Relaxed crystal structures

TiTa3 (Immm), relaxed in r2SCAN:
{"group": "Immm", "cell": {"a": 3.307, "b": 4.661, "c": 9.25}, "sites": [["Ta", "2a", 0, 0, 0], ["Ta", "4j", 0.5, 0, 0.2472], ["Ti", "2c", 0.5, 0.5, 0]]}

Ta3Co (P4/mmm), relaxed in r2SCAN:
{"group": "P4/mmm", "cell": {"a": 3.203, "c": 6.364}, "sites": [["Co", "1a", 0, 0, 0], ["Ta", "1b", 0, 0, 0.5], ["Ta", "2h", 0.5, 0.5, 0.2356]]}

Ta3Co (P4/mmm), no spin, relaxed in r2SCAN:
{"group": "P4/mmm", "cell": {"a": 3.187, "c": 6.313}, "sites": [["Co", "1a", 0, 0, 0], ["Ta", "1b", 0, 0, 0.5], ["Ta", "2h", 0.5, 0.5, 0.234]]}

Ta3N (C2221), relaxed in r2SCAN:
{"group": "C222_1", "cell": {"a": 4.98, "b": 9.512, "c": 4.983}, "sites": [["Ta", "4a", 0.2911, 0, 0], ["Ta", "8c", 0.8013, 0.17, 0.0286], ["N", "4b", 0, 0.3423, 0.25]]}

Ta3N (Fddd), relaxed in r2SCAN:
{"group": "Fddd", "origin": 2, "cell": {"a": 7.557, "b": 6.586, "c": 18.884}, "sites": [["Ta", "16f", 0.125, 0.3626, 0.125], ["Ta", "32h", 0.4013, 0.1376, 0.0406], ["N", "16g", 0.125, 0.125, 0.0413]]}

Ta3N (C2/m), relaxed in r2SCAN:
{"group": "C2/m", "cell": {"a": 8.699, "b": 4.604, "c": 2.987, "beta": 99.04}, "sites": [["N", "2a", 0, 0, 0], ["Ta", "2b", 0, 0.5, 0], ["Ta", "4i", 0.1727, 0, 0.596]]}

Ta2WN (C2/m), relaxed in r2SCAN:
{"group": "C2/m", "cell": {"a": 8.869, "b": 4.452, "c": 2.942, "beta": 102.45}, "sites": [["N", "2a", 0, 0, 0], ["W", "2b", 0, 0.5, 0], ["Ta", "4i", 0.1735, 0, 0.6291]]}

Ta3C (C2/m), relaxed in r2SCAN:
{"group": "C2/m", "cell": {"a": 8.761, "b": 4.614, "c": 3.038, "beta": 98.92}, "sites": [["C", "2a", 0, 0, 0], ["Ta", "2b", 0, 0.5, 0], ["Ta", "4i", 0.1715, 0, 0.5876]]}

Ta3N (I4/mmm), relaxed in r2SCAN:
{"group": "I4/mmm", "cell": {"a": 3.228, "c": 11.281}, "sites": [["N", "2a", 0, 0, 0], ["Ta", "2b", 0, 0, 0.5], ["Ta", "4e", 0, 0, 0.181]]}

Ta3N (C2/c), relaxed in r2SCAN:
{"group": "C2/c", "cell": {"a": 9.573, "b": 4.952, "c": 6.025, "beta": 124.22}, "sites": [["Ta", "4e", 0, 0.5341, 0.25], ["Ta", "8f", 0.1615, 0.0546, 0.2154], ["N", "4c", 0.25, 0.25, 0]]}
